Relaxed surfaces of H7Ba4C12Na2 (P-3m1)

Miller indices refer to the conventional cell with roughly a = 4.3 Å, c = 22.0 Å. A slab's termination, or an adsorbate's site, needn't be the most stable one. Unless it was free, the lattice is the bulk crystal's, which may come from another functional.

A (0001) slab (4 Ba, 12 C, 7 H and 2 Na atoms), relaxed in r2SCAN+rVV10:
25
Lattice="4.3154 0 0 -2.1577 3.7373 0 0 0 35.6044" pbc="T T F"
Na 2.158 1.246 7.921
H 0 2.492 7.994
H 2.158 1.246 10.127
Ba 0 2.492 10.89
C -0.719 1.246 13.503
C 0.719 1.246 13.503
C -1.438 2.492 13.503
C 1.438 2.492 13.503
C -0.719 3.736 13.503
C 0.719 3.736 13.503
Ba 2.158 1.246 16.286
H 0 2.492 16.647
H 0 0 17.802
H 2.158 1.246 18.958
Ba 0 2.492 19.318
C 1.439 0.001 22.101
C 2.877 0.001 22.101
C 0.72 1.246 22.101
C 3.595 1.246 22.101
C 1.439 2.491 22.101
C 2.876 2.491 22.101
Ba 2.158 1.246 24.715
H 0 2.492 25.477
H 2.158 1.246 27.611
Na 0 2.492 27.683

A (01-13) slab (16 Ba, 48 C, 28 H and 8 Na atoms), relaxed in r2SCAN+rVV10 with the first 55 atoms held:
100
Lattice="4.3154 0 0 -2.1577 24.6821 0 0 0 31.6" pbc="T T F"
H 2.158 10.812 12.175
Ba 0 19.079 12.155
H 0 13.239 12.337
C 1.439 7.234 12.6
C 2.877 7.234 12.6
H 0 1.237 12.863
H 2.158 3.856 12.926
C -1.439 22.541 13.188
C 1.439 22.541 13.188
H 0 16.537 13.452
Ba 0 10.696 13.633
H 2.158 18.963 13.613
C 0.719 7.801 13.712
C 3.597 7.801 13.712
Ba 2.158 1.474 14.14
C -0.72 23.106 14.297
C 0.72 23.106 14.297
Na 0 14.48 14.5
H 0 3.395 14.559
Na 2.158 16.992 14.618
C 1.438 8.367 14.821
C 2.878 8.367 14.821
Ba 2.158 5.316 14.978
C -1.439 23.672 15.406
C 1.439 23.672 15.406
H 0 12.51 15.505
Ba 2.158 20.776 15.485
H 2.158 14.936 15.666
C -0.719 8.932 15.93
C 0.719 8.932 15.93
H 2.158 2.935 16.192
H 0 5.554 16.255
C -0.719 24.238 16.517
C 0.719 24.238 16.517
H 2.158 18.234 16.781
H 0 20.66 16.942
C 1.439 9.499 17.041
C 2.876 9.499 17.041
Ba 2.158 12.394 16.962
Ba 0 3.172 17.469
C 0.72 0.122 17.626
C 3.595 0.122 17.626
Na 2.158 16.178 17.83
H 2.158 5.093 17.888
Na 0 18.69 17.947
C -0.72 10.064 18.15
C 0.72 10.064 18.15
Ba 0 7.014 18.307
C 1.439 0.687 18.736
C 2.876 0.687 18.736
H 2.158 14.208 18.834
Ba 0 22.474 18.814
H 0 16.634 18.996
C 1.439 10.63 19.259
C 2.877 10.63 19.259
H 0 0.484 8.039
Ba 2.158 1.76 8.17
Ba 2.158 17.2 8.875
H 0 3.077 8.987
C -1.48 19.693 9.313
C 1.48 19.693 9.313
H 0 24.289 9.419
C -0.714 20.708 9.957
C 0.714 20.708 9.957
H 0 17.093 10.295
H 2.158 14.9 10.474
Ba 2.158 24.426 10.618
H 2.158 1.777 10.877
C -1.438 21.44 10.967
C 1.438 21.44 10.967
Na 2.158 12.867 11.403
Na 0 15.277 11.373
Ba 0 3.708 11.522
C 0.654 6.526 11.663
C 3.662 6.526 11.663
C -0.715 22.022 12.064
C 0.715 22.022 12.064
H 0 4.928 19.734
C 0.712 1.34 19.792
C 3.603 1.34 19.792
H 2.158 7.161 19.801
H 0 19.895 19.937
H 2.158 22.127 20.041
C -0.717 11.173 20.364
C 0.717 11.173 20.364
Ba 0 14.336 20.515
C 1.493 2.185 20.623
C 2.822 2.185 20.623
Na 2.158 20.173 20.833
Ba 2.158 4.801 20.971
Na 0 17.939 21.091
C 1.437 11.744 21.458
C 2.878 11.744 21.458
H 2.158 18.234 21.887
H 0 16.247 22.331
C -0.717 12.477 22.465
C 0.717 12.477 22.465
C 1.476 13.533 23.07
C 2.84 13.533 23.07
Ba 2.158 15.986 23.665

A (01-12) slab (12 Ba, 36 C, 21 H and 6 Na atoms), relaxed in r2SCAN+rVV10 with the first 32 atoms held:
75
Lattice="4.3154 0 0 0 23.2243 0 0 0 26.6758" pbc="T T F"
C 0.719 4.482 11.362
C 3.597 4.482 11.362
Ba 0 15.866 11.438
H 0 0 11.569
Ba 0 7.358 11.699
C 0.719 18.743 11.776
C 3.597 18.743 11.776
Ba 2.158 1.841 12.259
H 0 13.164 12.357
C 1.438 4.882 12.541
C 2.878 4.882 12.541
H 2.158 15.542 12.864
C 1.439 19.144 12.957
C 2.877 19.144 12.957
Na 0 10.979 13.1
H 2.158 22.534 13.119
H 0 1.893 13.557
Na 2.158 13.448 13.576
C 0.719 5.283 13.719
C 3.597 5.283 13.719
H 0 8.885 13.811
C 0.72 19.545 14.135
C 3.595 19.545 14.135
H 2.158 11.263 14.319
Ba 0 22.586 14.417
C 1.439 5.684 14.9
C 2.876 5.684 14.9
Ba 2.158 17.069 14.977
H 2.158 1.203 15.107
Ba 2.158 8.561 15.237
C 1.439 19.946 15.314
C 2.876 19.946 15.314
Ba 2.158 14.46 7.933
H 2.158 22.614 7.937
Ba 0 0.651 8.457
C 1.481 16.854 8.729
C 2.834 16.854 8.729
C 0.648 3.559 9.137
C 3.667 3.559 9.137
H 2.158 12.008 9.299
H 0 14.156 9.307
H 0 21.475 9.428
C 0.713 17.781 9.495
C 3.602 17.781 9.495
H 2.158 0.81 10.017
Na 2.158 9.946 10.013
C 1.451 4.07 10.193
C 2.864 4.07 10.193
Na 0 12.249 10.18
H 2.158 7.905 10.576
C 1.439 18.345 10.605
C 2.876 18.345 10.605
Ba 2.158 21.5 10.581
H 0 10.077 10.973
H 2.158 14.353 15.701
Ba 0 3.039 15.858
C 0.718 6.084 16.071
C 3.598 6.084 16.071
H 0 16.535 16.126
Na 2.158 12.181 16.491
C 0.714 20.413 16.462
C 3.602 20.413 16.462
Na 0 14.484 16.657
H 0 0.757 16.942
C 1.445 6.645 17.186
C 2.87 6.645 17.186
H 2.158 2.945 17.352
H 2.158 10.27 17.354
H 0 12.431 17.385
C 1.492 21.122 17.415
C 2.824 21.122 17.415
C 0.679 7.572 17.955
C 3.636 7.572 17.955
Ba 2.158 0.432 18.127
Ba 0 9.966 18.726

A (11-23) slab (20 Ba, 60 C, 35 H and 10 Na atoms), relaxed in r2SCAN+rVV10 with the first 50 atoms held:
125
Lattice="7.4746 0 0 3.7373 22.9217 0 0 0 26.7425" pbc="T T F"
Na 4.983 9.157 11.743
H 2.492 9.276 11.778
C 2.492 14.928 11.943
C 4.984 14.928 11.942
C 7.474 14.928 11.942
Ba 8.72 17.806 12.04
H 6.229 18.16 12.144
C 2.491 0.885 12.306
C 4.983 0.884 12.307
C 7.475 0.884 12.306
Ba 1.246 3.596 12.355
H 4.983 11.279 12.367
H 3.737 19.266 12.469
H 6.229 4.331 12.571
Ba 2.492 12.013 12.584
C 3.736 14.725 12.632
C 6.229 14.725 12.631
C 8.721 14.725 12.633
H 8.72 20.371 12.795
Ba 6.229 20.725 12.899
C 1.246 0.682 12.996
C 3.738 0.681 12.997
C 6.228 0.681 12.997
H 1.246 6.334 13.161
Na 6.229 6.452 13.196
Na 8.72 8.548 13.813
H 6.229 8.666 13.848
C 3.736 14.319 14.012
C 6.229 14.319 14.013
C 8.721 14.319 14.012
Ba 4.983 17.197 14.11
H 9.966 17.551 14.214
C 1.246 0.275 14.377
C 3.738 0.275 14.376
C 6.228 0.275 14.376
Ba 4.983 2.987 14.425
H 8.72 10.669 14.437
H 7.475 18.656 14.539
H 2.492 3.721 14.641
Ba 6.229 11.404 14.653
C 2.492 14.116 14.701
C 4.984 14.116 14.703
C 7.474 14.116 14.702
H 4.983 19.762 14.865
Ba 9.966 20.115 14.969
C 2.491 0.072 15.067
C 4.983 0.072 15.065
C 7.475 0.072 15.067
H 4.983 5.724 15.231
Na 2.492 5.843 15.266
Ba 1.186 4.717 7.565
H 6.374 19.2 7.702
Ba 8.603 18.102 8.159
C 4.988 2.41 8.268
C 2.49 2.485 8.339
H 8.599 20.914 8.276
C 7.481 2.503 8.355
H 6.383 5.844 8.385
H 3.961 20.451 8.461
Ba 6.226 21.693 8.488
C 3.737 2.027 8.882
C 6.227 2.051 8.894
C 1.245 2.101 8.961
Na 6.453 7.77 9.208
H 8.716 7.754 9.212
H 6.227 10.006 9.817
Ba 4.985 18.39 9.813
Ba 4.949 4.464 9.926
C 3.732 15.836 9.95
C 6.231 15.814 9.938
C 8.721 15.777 9.92
Na 8.584 9.801 9.966
H 9.944 18.746 10.074
C 3.735 1.441 10.23
C 6.23 1.481 10.243
Ba 6.202 12.836 10.152
C 1.246 1.451 10.257
H 7.461 19.744 10.31
H 2.377 4.929 10.371
H 8.495 11.891 10.549
Ba 9.928 21.21 10.46
C 4.983 15.497 10.591
C 7.481 15.465 10.574
C 9.971 15.455 10.572
H 5.068 21.199 10.689
C 2.493 1.232 10.917
C 4.981 1.271 10.923
C 7.471 1.255 10.924
Na 2.399 7.048 11.042
H 4.994 7.028 11.083
H 2.516 8.079 15.758
Na 4.939 7.97 15.924
C 2.49 13.698 16.079
C 4.978 13.742 16.085
C 7.471 13.741 16.085
Ba 8.847 16.764 16.301
H 4.846 10.125 16.401
H 6.347 17.038 16.416
H 3.681 18.137 16.401
C 3.734 22.555 16.429
C 8.701 22.526 16.451
C 6.224 22.591 16.468
H 8.232 5.566 16.588
C 6.222 13.518 16.743
H 7.465 9.695 16.817
Ba 2.402 10.58 16.791
C 3.735 13.493 16.758
C 8.713 13.497 16.765
Na 7.949 7.579 16.995
H 5.989 2.89 17.081
H 8.509 19.064 17.092
C 7.458 22.256 17.119
C 9.959 22.317 17.102
Na 6.209 5.098 17.192
Ba 6.053 19.652 17.192
C 4.966 22.422 17.159
H 5.893 7.366 17.958
C 6.221 12.801 18.002
C 3.729 12.855 18.074
C 8.711 12.855 18.085
C 4.976 12.378 18.586
C 7.46 12.354 18.584
C 2.484 12.443 18.68
Ba 7.085 0.929 18.825
Ba 6.124 10.094 19.095

A (11-22) slab (20 Ba, 60 C, 35 H and 10 Na atoms), relaxed in r2SCAN+rVV10 with the first 39 atoms held:
125
Lattice="7.4746 0 0 0 22.4081 0 0 0 25.8367" pbc="T T F"
H 2.492 11.15 11.035
Ba 6.229 0.246 11.094
H 4.983 13.199 11.437
C 1.246 16.655 11.383
C 3.736 16.655 11.383
C 6.229 16.656 11.382
Ba 2.492 13.951 11.585
Ba 1.246 5.549 12.135
C 0.001 2.844 12.336
C 2.491 2.844 12.336
C 4.983 2.844 12.338
H 6.229 6.3 12.282
Ba 4.983 19.253 12.625
H 1.246 8.349 12.684
Na 6.229 8.47 12.708
H 2.492 19.615 12.696
C 1.246 16.379 12.794
C 3.736 16.379 12.794
C 6.229 16.378 12.795
H 0 20.746 12.918
C 1.246 2.706 13.042
C 3.738 2.705 13.043
C 6.228 2.705 13.043
Na 1.246 10.614 13.129
H 4.983 21.877 13.14
H 6.229 10.735 13.153
Ba 2.492 22.238 13.211
C 2.492 16.24 13.499
C 4.984 16.24 13.501
C 7.474 16.24 13.5
H 1.246 12.784 13.555
Ba 6.229 13.535 13.702
Ba 4.983 5.133 14.252
H 2.492 5.884 14.399
C 1.246 2.428 14.455
C 3.738 2.428 14.454
C 6.228 2.428 14.453
Ba 1.246 18.838 14.743
H 4.983 7.933 14.802
Ba 1.176 6.432 7.331
H 6.266 7.574 7.837
H 2.7 20.918 8.086
C 4.988 4.131 8.216
Ba 5.134 20.146 8.204
C -0.001 4.289 8.325
C 2.493 4.266 8.301
Na 6.386 9.532 8.513
Ba 2.315 0.899 8.647
H 1.195 9.401 8.623
C 1.242 17.295 8.58
C 6.215 17.542 8.637
C 3.74 17.633 8.689
H 0.055 21.764 8.814
H 4.77 0.402 8.909
C 3.735 3.815 8.863
C 6.224 3.829 8.872
C 1.242 3.93 8.949
H 6.204 11.764 8.926
Ba 6.236 14.637 8.961
Na 1.076 11.534 9.176
C 0.003 17.198 9.273
C 2.5 17.193 9.266
C 4.984 17.318 9.341
Ba 4.941 6.328 9.601
H 0.976 13.648 9.614
H 2.365 6.789 10.09
Ba 1.396 19.895 10.135
C 3.736 3.31 10.241
C 6.228 3.326 10.244
C 1.245 3.316 10.264
Na 2.389 8.92 10.517
H 5.021 8.937 10.547
H 6.293 20.033 10.535
C 2.492 16.811 10.685
C 4.98 16.803 10.701
C 7.472 16.814 10.694
H 3.81 21.001 10.802
H 1.379 0.153 10.922
C 2.494 3.127 10.934
C 7.467 3.135 10.934
C 4.98 3.156 10.933
Na 4.992 11.099 10.948
Na 2.482 7.984 14.889
C 0.008 15.949 14.903
C 2.494 15.927 14.904
C 4.981 15.957 14.903
H 6.095 18.931 14.915
H 3.664 20.491 15.035
C 0.003 2.27 15.143
C 2.495 2.281 15.136
C 4.983 2.273 15.152
H 2.454 10.147 15.29
Na 5.086 10.163 15.319
H 1.182 21.459 15.302
C 1.247 15.757 15.593
C 3.739 15.774 15.596
C 6.229 15.768 15.573
H 5.109 12.295 15.747
Ba 6.078 21.597 15.702
H 6.498 5.436 16.223
Ba 2.534 12.755 16.235
C 2.491 1.766 16.495
C 4.974 1.89 16.571
C 7.471 1.885 16.563
Na 6.398 7.55 16.66
Ba 1.238 4.446 16.876
H 1.27 7.319 16.911
C 6.233 15.154 16.888
H 2.705 18.682 16.927
C 1.251 15.255 16.965
C 3.74 15.269 16.974
H 7.419 19.728 17.023
C 3.734 1.451 17.147
C 1.26 1.542 17.2
H 6.279 9.683 17.214
Ba 5.159 18.185 17.19
C 6.233 1.789 17.257
Na 1.089 9.552 17.323
C 0.001 14.795 17.512
C 4.982 14.818 17.536
C 2.487 14.953 17.62
Ba 2.341 21.346 17.632
H 4.775 20.574 17.751
H 1.209 11.51 18
Ba 6.299 12.652 18.506

A (11-20) slab (20 Ba, 60 C, 35 H and 10 Na atoms), relaxed in r2SCAN+rVV10 with the first 44 atoms held:
125
Lattice="7.4746 0 0 0 21.9887 0 0 0 25.87" pbc="T T F"
C 1.246 4.31 11.495
C 3.738 4.31 11.497
C 6.228 4.31 11.497
C 1.246 17.679 11.497
C 3.736 17.679 11.497
C 6.229 17.679 11.495
H 0 0 12.215
H 4.983 1.152 12.215
Ba 2.492 1.521 12.215
Ba 4.983 6.925 12.215
H 2.492 7.691 12.215
H 4.983 9.779 12.215
Na 2.492 9.902 12.215
Na 4.983 12.086 12.215
H 2.492 12.21 12.215
H 4.983 14.298 12.215
Ba 2.492 15.064 12.215
Ba 4.983 20.468 12.215
H 2.492 20.836 12.215
C 1.246 4.31 12.936
C 3.738 4.31 12.934
C 6.228 4.31 12.934
C 1.246 17.679 12.934
C 3.736 17.679 12.934
C 6.229 17.679 12.936
C 0.001 4.31 13.654
C 2.491 4.31 13.655
C 4.983 4.31 13.653
C 2.492 17.679 13.653
C 4.984 17.679 13.655
C 7.474 17.679 13.654
H 3.737 0 14.373
H 1.246 1.152 14.373
Ba 6.229 1.521 14.373
Ba 1.246 6.925 14.373
H 6.229 7.691 14.373
H 1.246 9.779 14.373
Na 6.229 9.902 14.373
Na 1.246 12.086 14.373
H 6.229 12.21 14.373
H 1.246 14.298 14.373
Ba 6.229 15.064 14.373
Ba 1.246 20.468 14.373
H 6.229 20.836 14.373
Ba 4.726 5.888 6.978
Ba 2.749 16.101 6.978
H 4.802 0.997 7.475
H 2.672 20.992 7.475
Ba 2.343 1.668 7.716
Ba 5.132 20.321 7.716
H 2.892 7.58 7.869
H 4.583 14.409 7.869
H 0 0 7.954
Na 2.874 9.767 8.136
H 5.07 10.048 8.057
H 2.404 11.941 8.057
Na 4.6 12.222 8.136
C 1.254 4.227 8.592
C 3.743 4.186 8.64
C 6.222 4.415 8.62
C 1.252 17.574 8.62
C 3.731 17.803 8.64
C 6.221 17.762 8.592
C 2.482 4.227 9.334
C 7.474 4.298 9.31
C 0.001 17.691 9.31
C 4.992 17.762 9.334
C 4.983 4.301 9.354
C 2.492 17.687 9.354
Ba 6.122 1.456 9.71
Ba 1.258 6.923 9.721
Ba 6.216 15.065 9.721
Ba 1.353 20.533 9.71
Na 6.23 9.859 9.936
Na 1.244 12.129 9.936
H 3.737 0 9.963
H 1.259 1.236 9.983
H 6.216 20.753 9.983
H 1.3 9.682 10.059
H 6.174 12.306 10.059
H 6.339 7.603 10.207
H 1.136 14.386 10.207
C 0 4.286 10.781
C 2.492 4.301 10.789
C 4.985 4.299 10.801
C 0 17.703 10.781
C 2.49 17.69 10.801
C 4.983 17.688 10.789
C 2.49 4.263 15.085
C 4.985 4.316 15.081
C 7.463 4.297 15.09
C 0.012 17.692 15.09
C 2.489 17.673 15.081
C 4.985 17.726 15.085
C 1.237 4.279 15.8
C 3.741 4.289 15.776
C 6.223 4.355 15.803
C 1.252 17.634 15.803
C 3.733 17.7 15.776
C 6.238 17.709 15.8
Na 2.785 9.781 16.211
H 4.962 10.033 16.211
H 2.513 11.956 16.211
Na 4.69 12.207 16.211
H 0 0 16.319
H 4.8 1.094 16.65
Ba 2.299 1.447 16.682
H 2.378 7.615 16.666
H 5.096 14.374 16.666
Ba 5.176 20.541 16.682
H 2.674 20.895 16.65
C 3.739 4.39 17.218
C 6.222 4.608 17.245
C 1.253 17.381 17.245
C 3.735 17.599 17.218
C 1.231 4.422 17.253
C 6.244 17.567 17.253
C 2.492 4.409 17.937
C 0.002 4.769 17.936
C 4.957 4.759 17.913
C 2.517 17.23 17.913
C 7.472 17.22 17.936
C 4.982 17.58 17.937
Ba 3.165 6.55 18.983
Ba 4.31 15.438 18.983

A (01-15) slab (16 Ba, 48 C, 28 H and 8 Na atoms), relaxed in r2SCAN+rVV10 with the first 36 atoms held:
100
Lattice="4.3154 0 0 -2.1577 28.8562 0 0 0 26.8674" pbc="T T F"
Ba 2.158 17.126 11.748
Na 2.158 13.244 11.777
C -0.719 20.733 11.953
C 0.719 20.733 11.953
Ba 2.158 24.47 12.045
H 0 26.436 12.01
Ba 2.158 28.402 11.974
C 1.439 3.283 12.066
C 2.877 3.283 12.066
Na 0 10.772 12.242
Ba 0 6.89 12.272
C -1.438 21.539 12.902
C 1.438 21.539 12.902
C 0.719 4.091 13.017
C 3.597 4.091 13.017
H 2.158 0.071 13.162
H 0 17.349 13.193
H 2.158 11.485 13.272
H 2.158 14.951 13.596
H 0 9.087 13.675
H 2.158 26.365 13.705
C -0.719 22.345 13.851
C 0.719 22.345 13.851
C 1.438 4.898 13.966
C 2.878 4.898 13.966
Na 0 15.664 14.625
Ba 0 19.546 14.596
Ba 2.158 1.966 14.822
C -1.439 23.153 14.801
C 1.439 23.153 14.801
H 0 0 14.858
C 0.719 5.704 14.914
C 3.597 5.704 14.914
Ba 0 26.891 14.893
Ba 2.158 9.31 15.12
Na 2.158 13.193 15.09
H 2.158 21.4 7.835
H 2.158 10.704 8.601
C -0.655 28.732 8.582
C 0.655 28.732 8.582
Ba 0 14.603 8.838
C -0.679 17.105 8.791
C 0.679 17.105 8.791
Ba 0 21.975 8.91
H 2.158 24.098 8.886
Na 0 10.958 9.147
Ba 0 25.979 9.091
C 1.444 18.226 9.22
C 2.872 18.226 9.22
C 0.708 0.849 9.251
C 3.607 0.849 9.251
Ba 2.158 4.57 9.506
H 0 5.84 9.475
Na 2.158 8.722 9.818
C -0.72 19.161 10.042
C 0.72 19.161 10.042
C 1.441 1.703 10.153
C 2.875 1.703 10.153
H 2.158 14.786 10.338
H 2.158 26.413 10.387
H 0 9.159 10.606
H 0 12.556 10.833
H 0 23.811 10.782
H 2.158 6.781 10.937
C -1.442 19.977 10.976
C 1.442 19.977 10.976
C 0.716 2.496 11.115
C 3.599 2.496 11.115
C -0.716 23.94 15.752
C 0.716 23.94 15.752
C 1.442 6.459 15.892
C 2.873 6.459 15.892
H 2.158 19.655 15.93
H 0 13.88 16.034
H 0 2.625 16.085
H 0 17.277 16.262
H 2.158 0.023 16.48
H 2.158 11.65 16.529
C -1.441 24.733 16.714
C 1.441 24.733 16.714
C 0.72 7.275 16.825
C 3.595 7.275 16.825
Na 2.158 17.714 17.049
H 0 20.596 17.393
Ba 2.158 21.866 17.361
C 1.444 8.21 17.647
C 2.872 8.21 17.647
C -0.708 25.587 17.616
C 0.708 25.587 17.616
Na 0 15.478 17.72
Ba 0 0.457 17.777
H 2.158 2.338 17.982
Ba 0 4.461 17.958
Ba 0 11.833 18.029
C -0.679 9.332 18.077
C 0.679 9.332 18.077
H 2.158 15.732 18.267
C -1.503 26.56 18.285
C 1.503 26.56 18.285
H 2.158 5.036 19.032

A (10-10) slab (12 Ba, 36 C, 21 H and 6 Na atoms), relaxed in r2SCAN+rVV10 with the first 30 atoms held:
75
Lattice="4.3154 0 0 0 21.9887 0 0 0 29.5048" pbc="T T F"
H 0 0 12.884
C 1.439 4.31 12.883
C 2.877 4.31 12.883
C 1.439 17.679 12.885
C 2.877 17.679 12.885
Ba 2.158 1.521 14.13
C 0.719 4.31 14.13
C 3.597 4.31 14.13
H 2.158 7.691 14.13
Na 2.158 9.902 14.13
H 2.158 12.21 14.13
Ba 2.158 15.064 14.13
C 0.72 17.679 14.129
C 3.595 17.679 14.129
H 2.158 20.836 14.13
H 0 1.152 15.375
C 1.438 4.31 15.375
C 2.878 4.31 15.375
Ba 0 6.925 15.375
H 0 9.779 15.375
Na 0 12.086 15.375
H 0 14.298 15.375
C 1.439 17.679 15.375
C 2.876 17.679 15.375
Ba 0 20.468 15.375
H 2.158 0 16.621
C 0.719 4.31 16.62
C 3.597 4.31 16.62
C 0.719 17.679 16.622
C 3.597 17.679 16.622
C 1.51 16.644 8.222
C 2.805 16.644 8.222
C 0.707 17.317 9.189
C 3.608 17.317 9.189
H 2.158 0.736 9.285
Ba 0 14.747 10
Ba 0 1.753 10.173
H 0 7.815 10.324
H 0 21.141 10.271
C 1.439 17.569 10.414
C 2.876 17.569 10.414
Na 0 9.899 10.791
H 0 12.137 10.762
Ba 2.158 6.762 11.269
Ba 2.158 20.711 11.345
H 2.158 14.358 11.559
C 0.716 17.634 11.648
C 3.599 17.634 11.648
H 2.158 1.329 11.686
C 0.673 4.412 11.67
C 3.643 4.412 11.67
H 2.158 9.809 11.784
Na 2.158 12.107 11.772
H 0 12.223 17.743
Na 0 9.896 17.761
C 1.471 17.721 17.845
C 2.845 17.721 17.845
C 1.443 4.345 17.859
C 2.872 4.345 17.859
H 0 7.631 17.93
Ba 0 1.454 17.968
H 0 20.801 18.154
Ba 0 15.363 18.297
Na 2.158 12.151 18.707
H 2.158 9.871 18.764
C 0.717 4.395 19.097
C 3.598 4.395 19.097
H 2.158 14.266 19.228
Ba 2.158 20.038 19.187
H 2.158 0.713 19.325
Ba 2.158 7.197 19.475
C 1.451 4.642 20.325
C 2.864 4.642 20.325
C 0.648 5.318 21.291
C 3.668 5.318 21.291

A (10-10) slab (20 Ba, 60 C, 35 H and 10 Na atoms), relaxed in r2SCAN+rVV10 with the first 30 atoms held:
125
Lattice="4.3154 0 0 0 21.9887 0 0 0 36.9794" pbc="T T F"
H 2.158 0 16.621
C 0.719 4.31 16.62
C 3.597 4.31 16.62
C 0.719 17.679 16.622
C 3.597 17.679 16.622
Ba 0 1.521 17.867
C 1.439 4.31 17.868
C 2.876 4.31 17.868
H 0 7.691 17.867
Na 0 9.902 17.867
H 0 12.21 17.867
Ba 0 15.064 17.867
C 1.438 17.679 17.867
C 2.878 17.679 17.867
H 0 20.836 17.867
H 2.158 1.152 19.113
C 0.72 4.31 19.113
C 3.595 4.31 19.113
Ba 2.158 6.925 19.113
H 2.158 9.779 19.113
Na 2.158 12.086 19.113
H 2.158 14.298 19.113
C 0.719 17.679 19.112
C 3.597 17.679 19.112
Ba 2.158 20.468 19.113
H 0 0 20.358
C 1.439 4.31 20.357
C 2.877 4.31 20.357
C 1.439 17.679 20.359
C 2.877 17.679 20.359
C 1.506 16.548 8.261
C 2.81 16.548 8.261
H 2.158 0.791 9.124
C 0.708 17.224 9.243
C 3.607 17.224 9.243
Ba 0 14.522 9.668
Ba 0 1.775 10.062
H 0 21.163 10.199
H 0 7.741 10.276
C 1.44 17.552 10.441
C 2.875 17.552 10.441
H 0 12.022 10.643
Na 0 9.816 10.766
Ba 2.158 6.708 11.243
H 2.158 14.288 11.33
Ba 2.158 20.712 11.251
H 2.158 1.297 11.553
C 0.67 4.34 11.676
C 3.645 4.34 11.676
H 2.158 9.753 11.736
Na 2.158 12.051 11.722
C 0.716 17.712 11.67
C 3.599 17.712 11.67
H 0 0.082 12.902
C 1.445 4.292 12.891
C 2.871 4.292 12.891
C 1.443 17.791 12.901
C 2.873 17.791 12.901
H 2.158 7.55 13.939
Ba 2.158 15.112 13.936
Ba 2.158 1.48 13.997
H 2.158 20.786 13.952
C 0.717 4.293 14.137
C 3.598 4.293 14.137
Na 2.158 9.827 14.07
H 2.158 12.243 14.083
C 0.718 17.74 14.142
C 3.597 17.74 14.142
Ba 0 6.936 15.329
H 0 9.768 15.288
Na 0 12.128 15.347
H 0 14.388 15.275
Ba 0 20.544 15.276
H 0 1.212 15.371
C 1.44 4.301 15.383
C 2.876 4.301 15.383
C 1.442 17.708 15.381
C 2.874 17.708 15.381
Ba 2.158 1.493 21.63
C 0.717 4.274 21.601
C 3.599 4.274 21.601
Na 2.158 9.889 21.638
C 0.719 17.689 21.595
C 3.596 17.689 21.595
H 2.158 7.639 21.658
H 2.158 12.239 21.697
Ba 2.158 15.057 21.658
H 2.158 20.828 21.722
C 1.439 4.25 22.842
C 2.876 4.25 22.842
C 1.44 17.686 22.838
C 2.875 17.686 22.838
Ba 0 6.878 22.945
H 0 9.77 22.869
Na 0 12.179 22.929
H 0 1.136 23.073
H 0 14.46 23.07
Ba 0 20.452 23.071
C 0.716 4.225 24.087
C 3.6 4.225 24.087
C 0.718 17.71 24.086
C 3.598 17.71 24.086
H 2.158 21.744 24.441
Na 0 9.917 25.246
C 1.442 4.295 25.323
C 2.874 4.295 25.323
H 0 12.248 25.271
C 1.475 17.798 25.304
C 2.841 17.798 25.304
H 0 7.659 25.493
Ba 0 1.447 25.649
Ba 0 15.378 25.741
H 0 20.829 25.83
Na 2.158 12.175 26.22
H 2.158 9.896 26.294
C 0.718 4.392 26.563
C 3.598 4.392 26.563
H 2.158 14.306 26.696
Ba 2.158 20.053 26.783
H 2.158 0.74 26.992
Ba 2.158 7.239 27.014
C 1.452 4.651 27.784
C 2.863 4.651 27.784
C 0.647 5.311 28.766
C 3.669 5.311 28.766

A (10-12) slab (12 Ba, 36 C, 21 H and 6 Na atoms), relaxed in r2SCAN+rVV10 with the first 30 atoms held:
75
Lattice="4.3154 0 0 0 23.2243 0 0 0 26.2991" pbc="T T F"
C 1.438 17.54 11.231
C 2.878 17.54 11.231
H 2.158 13.938 11.322
H 2.158 22.022 11.438
C 1.438 3.278 11.646
C 2.878 3.278 11.646
H 2.158 6.88 11.555
H 0 20.53 12.247
Na 2.158 8.974 12.266
C 0.719 17.14 12.41
C 3.597 17.14 12.41
Ba 0 5.755 12.488
C 0.719 2.878 12.825
C 3.597 2.878 12.825
H 2.158 11.16 13.009
Ba 0 23.061 13.107
Ba 2.158 19.78 13.308
H 0 8.456 13.406
C 1.439 16.738 13.591
C 2.877 16.738 13.591
Ba 2.158 13.861 13.928
C 1.439 2.476 14.006
C 2.876 2.476 14.006
Na 0 10.641 14.149
H 2.158 22.311 14.168
C 0.72 16.337 14.769
C 3.595 16.337 14.769
H 0 12.736 14.861
H 0 20.819 14.977
H 0 5.678 15.093
H 0 8.431 8.013
H 0 0.188 8.165
C 0.662 4.802 8.308
C 3.654 4.802 8.308
Ba 2.158 7.157 8.615
H 2.158 21.792 8.614
C 1.51 18.3 8.933
C 2.805 18.3 8.933
Na 0 10.276 9.047
Ba 2.158 1 9.203
C 1.446 4.183 9.333
C 2.869 4.183 9.333
Ba 0 21.057 9.508
H 0 12.421 9.733
H 2.158 9.767 10.009
C 0.706 17.956 10.054
C 3.61 17.956 10.054
Ba 0 15.122 10.203
C 0.715 3.688 10.476
C 3.6 3.688 10.476
H 0 0.46 10.694
Na 2.158 11.889 10.741
C 0.716 2.117 15.192
C 3.6 2.117 15.192
Na 0 7.744 15.671
C 1.442 15.938 15.946
C 2.874 15.938 15.946
H 2.158 19.238 16.016
Ba 2.158 4.523 16.189
C 1.449 1.681 16.363
C 2.866 1.681 16.363
H 0 9.865 16.409
H 2.158 7.22 16.672
Ba 2.158 21.923 16.802
Ba 0 18.431 16.917
C 0.711 15.473 17.111
C 3.604 15.473 17.111
Na 2.158 9.39 17.348
C 0.655 1.157 17.431
C 3.66 1.157 17.431
Ba 0 12.527 17.779
H 0 20.741 17.916
C 1.494 14.876 18.151
C 2.822 14.876 18.151
H 2.158 11.242 18.385
